Relaxed surfaces of CoIrSi2 (P21/m)

Miller indices refer to the conventional cell with roughly a = 5.4 Å, b = 3.0 Å, c = 6.2 Å, beta = 90.5°. A slab's termination, or an adsorbate's site, needn't be the most stable one. Unless it was free, the lattice is the bulk crystal's, which may come from another functional.

A (011) slab with H2O added as an adsorbate (Co16H2Ir16OSi32), relaxed in r2SCAN with the first 32 atoms held:
67
Lattice="-5.2918 6.9228 0 -5.5081 -6.9228 0 0 0 24.2099" pbc="T T F"
Si -6.363 -2.746 6.12
Si -6.255 4.177 6.12
Si -7.013 0.734 6.155
Si -1.613 0.734 6.155
Ir -8.117 -1.274 6.634
Ir -2.717 -1.274 6.634
Co -5.452 -4.708 6.758
Co -5.344 2.215 6.758
Co -5.471 -0.739 6.942
Co -5.363 6.183 6.942
Ir -7.974 2.711 6.98
Ir -2.574 2.711 6.98
Si -9.211 0.699 7.464
Si -3.811 0.699 7.464
Si -4.447 -2.707 7.551
Si -4.339 4.216 7.551
Si -7.025 -0.707 8.649
Si -1.625 -0.707 8.649
Si -6.368 -4.12 8.681
Si -6.26 2.803 8.681
Co -5.471 -6.117 9.367
Co -5.363 0.806 9.367
Ir -8.147 -2.704 9.479
Ir -2.747 -2.704 9.479
Co -5.439 -2.155 9.624
Ir -8.054 1.278 9.568
Ir -2.654 1.278 9.568
Co -5.331 4.768 9.624
Si -9.207 -0.7 10.285
Si -3.807 -0.7 10.285
Si -4.513 -4.138 10.357
Si -4.405 2.785 10.357
Si -6.397 -5.444 11.354
Si -6.994 -1.959 11.424
Si -1.591 -1.959 11.424
Si -6.284 1.479 11.355
Co -5.362 -0.504 12.086
Ir -8.037 2.983 12.141
Ir -2.64 2.988 12.145
Co -5.252 6.422 12.084
Ir -8.052 0.046 12.227
Ir -2.653 0.042 12.236
Co -5.441 -3.465 12.34
Co -5.329 3.459 12.345
Si -4.534 -5.458 13.024
Si -3.788 -1.959 13.045
Si -4.43 1.463 13.034
Si -9.181 -1.948 13.061
Si -6.346 0.049 14.16
Si -0.935 0.072 14.159
Si -6.987 -3.342 14.25
Si -6.892 3.571 14.258
Ir -8.105 1.553 14.723
Ir -2.712 1.568 14.729
Co -5.319 -1.914 14.769
Co -5.227 5.018 14.779
Co -5.447 -4.846 14.937
Ir -2.672 -1.358 15.028
Co -5.347 2.056 14.96
Ir -8.085 -1.372 15.07
Si -3.779 -3.379 15.618
Si -9.826 0.119 15.601
Si -4.429 0.088 15.595
Si -3.679 3.542 15.551
O -3.286 -3.571 17.514
H -8.086 2.507 17.492
H -2.631 -2.861 17.643

A (011) slab with NH3 added as an adsorbate (Co16H3Ir16NSi32), relaxed in r2SCAN with the first 32 atoms held:
68
Lattice="-5.2918 6.9228 0 -5.5081 -6.9228 0 0 0 24.2099" pbc="T T F"
Si -6.363 -2.746 6.12
Si -6.255 4.177 6.12
Si -7.013 0.734 6.155
Si -1.613 0.734 6.155
Ir -8.117 -1.274 6.634
Ir -2.717 -1.274 6.634
Co -5.452 -4.708 6.758
Co -5.344 2.215 6.758
Co -5.471 -0.739 6.942
Co -5.363 6.183 6.942
Ir -7.974 2.711 6.98
Ir -2.574 2.711 6.98
Si -9.211 0.699 7.464
Si -3.811 0.699 7.464
Si -4.447 -2.707 7.551
Si -4.339 4.216 7.551
Si -7.025 -0.707 8.649
Si -1.625 -0.707 8.649
Si -6.368 -4.12 8.681
Si -6.26 2.803 8.681
Co -5.471 -6.117 9.367
Co -5.363 0.806 9.367
Ir -8.147 -2.704 9.479
Ir -2.747 -2.704 9.479
Co -5.439 -2.155 9.624
Ir -8.054 1.278 9.568
Ir -2.654 1.278 9.568
Co -5.331 4.768 9.624
Si -9.207 -0.7 10.285
Si -3.807 -0.7 10.285
Si -4.513 -4.138 10.357
Si -4.405 2.785 10.357
Si -6.393 -5.444 11.354
Si -6.993 -1.956 11.424
Si -1.592 -1.956 11.421
Si -6.291 1.479 11.351
Co -5.364 -0.498 12.089
Ir -8.038 2.984 12.136
Ir -2.639 2.986 12.137
Co -5.254 6.423 12.092
Ir -8.054 0.043 12.24
Ir -2.652 0.044 12.239
Co -5.44 -3.469 12.336
Co -5.332 3.467 12.33
Si -4.535 -5.456 13.033
Si -3.783 -1.958 13.037
Si -4.426 1.471 13.014
Si -9.178 -1.953 13.055
Si -6.999 -3.353 14.239
Si -6.332 0.072 14.177
Si -0.951 0.081 14.166
Si -6.89 3.592 14.241
Co -5.335 -1.924 14.702
Ir -8.104 1.579 14.743
Ir -2.732 1.573 14.745
Co -5.22 5.026 14.752
Co -5.352 2.089 14.901
Co -5.45 -4.856 14.952
Ir -2.685 -1.344 15.035
Ir -8.074 -1.364 15.067
Si -3.792 -3.351 15.549
Si -9.826 0.106 15.585
Si -4.439 0.099 15.639
Si -3.682 3.548 15.563
N -5.044 0.068 17.487
H -6.058 0.189 17.461
H -4.829 -0.828 17.92
H -4.632 0.823 18.031
